Relaxed structures from a DFT study of the aqueous cleavage of the Si-O bond of Si(OH)3-OGa(OH)2(H2O) (a cluster model of a silicate of Ga) by H3PO4; 3 further explicit waters

They can include metastable forms and fragments. Learned potentials proposed many of the starting structures.

The reactants' complex (1 Ga, 16 H, 14 O, 1 P and 1 Si atoms, singlet), relaxed in B3LYP-D4 in a continuum of water:
33
pbc="F F F"
O 3.494 1.24 0.68
Ga 1.788 0.638 0.361
O 1.863 -0.157 2.287
O 0.238 1.662 0.949
O 1.236 -0.96 -0.355
Si -0.082 -1.751 -0.8
O -0.04 -3.292 -0.208
O -1.476 -1.107 -0.197
O -0.269 -1.796 -2.427
O -2.348 2.513 -3.265
P -1.642 1.64 -2.127
O -1.336 2.487 -0.92
O -0.455 0.963 -2.773
O -2.766 0.562 -1.788
O 1.74 1.539 -1.494
O -1.329 -0.08 2.3
O 0.289 -2.324 2.597
H 3.861 1.688 -0.095
H 1.364 -1.009 2.411
H -0.367 1.993 0.195
H -0.343 1.128 1.554
H 0.738 -3.837 -0.401
H -1.49 -0.731 0.72
H 2.775 -0.323 2.575
H -3.063 3.089 -2.945
H -2.409 -0.127 -1.156
H -0.334 -0.887 -2.802
H 0.909 1.338 -2.034
H 1.838 2.504 -1.483
H -2.127 0.078 2.827
H -0.879 -0.864 2.684
H 0.185 -2.878 1.797
H 0.439 -2.94 3.331

The products' complex (1 Ga, 16 H, 14 O, 1 P and 1 Si atoms, singlet), relaxed in B3LYP-D4 in a continuum of water:
33
pbc="F F F"
O -0.725 3.863 1.384
Ga -0.132 2.212 0.89
O -0.115 2.285 -1.019
O -1.431 0.868 1.308
O 1.452 1.565 1.555
Si 1.596 -1.841 0.523
O 2.013 -3.356 0.953
O 2.584 -1.294 -0.643
O 1.68 -0.987 1.904
O -1.782 -3.061 -1.205
P -1.043 -1.642 -1.149
O -0.368 -1.342 -2.452
O -2.087 -0.672 -0.654
O 0.03 -1.815 0.007
O -0.753 -0.764 3.22
O 1.432 0.572 -2.231
O -2.427 1.66 -1.976
H -0.707 3.979 2.346
H 0.537 1.662 -1.479
H -1.195 0.269 2.092
H -1.696 0.256 0.538
H 1.975 -4.063 0.29
H 2.285 -0.552 -1.226
H 1.665 0.018 1.793
H -1.252 -3.77 -1.608
H 1.859 0.862 -3.052
H -2.41 0.742 -1.602
H 0.163 -0.96 2.918
H -0.656 -0.352 4.093
H 0.748 -0.115 -2.48
H 2.223 2.115 1.354
H -2.44 1.549 -2.94
H -1.024 2.109 -1.45

An intermediate (1 Ga, 16 H, 14 O, 1 P and 1 Si atoms, singlet), relaxed in B3LYP-D4 in a continuum of water:
33
pbc="F F F"
O 0.228 3.302 1.713
Ga -0.006 1.811 0.696
O -0.17 2.209 -1.152
O -1.66 0.963 1.174
O 1.494 0.743 1.051
Si 1.555 -1.117 0.603
O 1.312 -1.398 2.235
O 3.053 -0.886 -0.066
O 1.509 -2.798 0.194
O -0.99 -2.877 -0.654
P -0.947 -1.366 -1.163
O -0.546 -1.275 -2.605
O -2.249 -0.697 -0.777
O 0.184 -0.689 -0.27
O 1.164 0.809 -2.856
O -1.062 -0.422 3.265
O -2.576 1.729 -1.958
H -0.48 3.95 1.585
H 0.43 1.673 -1.788
H -1.526 0.41 2.022
H -1.979 0.318 0.462
H 1.374 -2.337 2.471
H 3.375 0.027 -0.082
H 2.127 -3.071 -0.499
H -0.075 -3.143 -0.35
H -1.647 -1.176 3.44
H -2.586 0.789 -1.643
H 0.596 -0.008 -2.84
H 2.032 0.523 -2.531
H -0.206 -0.815 2.967
H 2.05 1.049 1.786
H -2.656 1.684 -2.923
H -1.121 2.085 -1.507

An intermediate (1 Ga, 16 H, 14 O, 1 P and 1 Si atoms, singlet), relaxed in B3LYP-D4 in a continuum of water:
33
pbc="F F F"
O -1.428 -2.891 1.659
Ga -1.178 -1.211 0.966
O -2.83 -1.474 -0.257
O -2.155 0.302 1.756
O -0.087 -0.727 -0.435
Si -0.231 0.32 -1.693
O -0.971 1.817 -1.425
O -1.703 -0.441 -2.29
O 0.571 0.018 -3.126
O 3.231 2.551 -0.057
P 2.304 1.261 0.063
O 1.375 1.232 -1.14
O 1.645 1.347 1.411
O 3.334 0.07 -0.024
O 0.35 -0.758 2.28
O 2.151 -2.196 -0.483
O -0.865 2.44 1.256
H -0.766 -3.092 2.336
H -2.538 -1.115 -1.165
H -1.665 1.204 1.61
H -3.054 0.407 1.401
H -1.913 1.809 -1.647
H -2.105 -0.071 -3.087
H -3.06 -2.409 -0.376
H 3.687 2.653 -0.91
H 2.927 -0.85 -0.184
H 1.47 0.377 -3.142
H 0.873 0.052 1.99
H 0.074 -0.604 3.197
H 1.247 -1.779 -0.476
H 2.17 -2.782 0.288
H -0.925 2.384 0.272
H 0.065 2.156 1.43
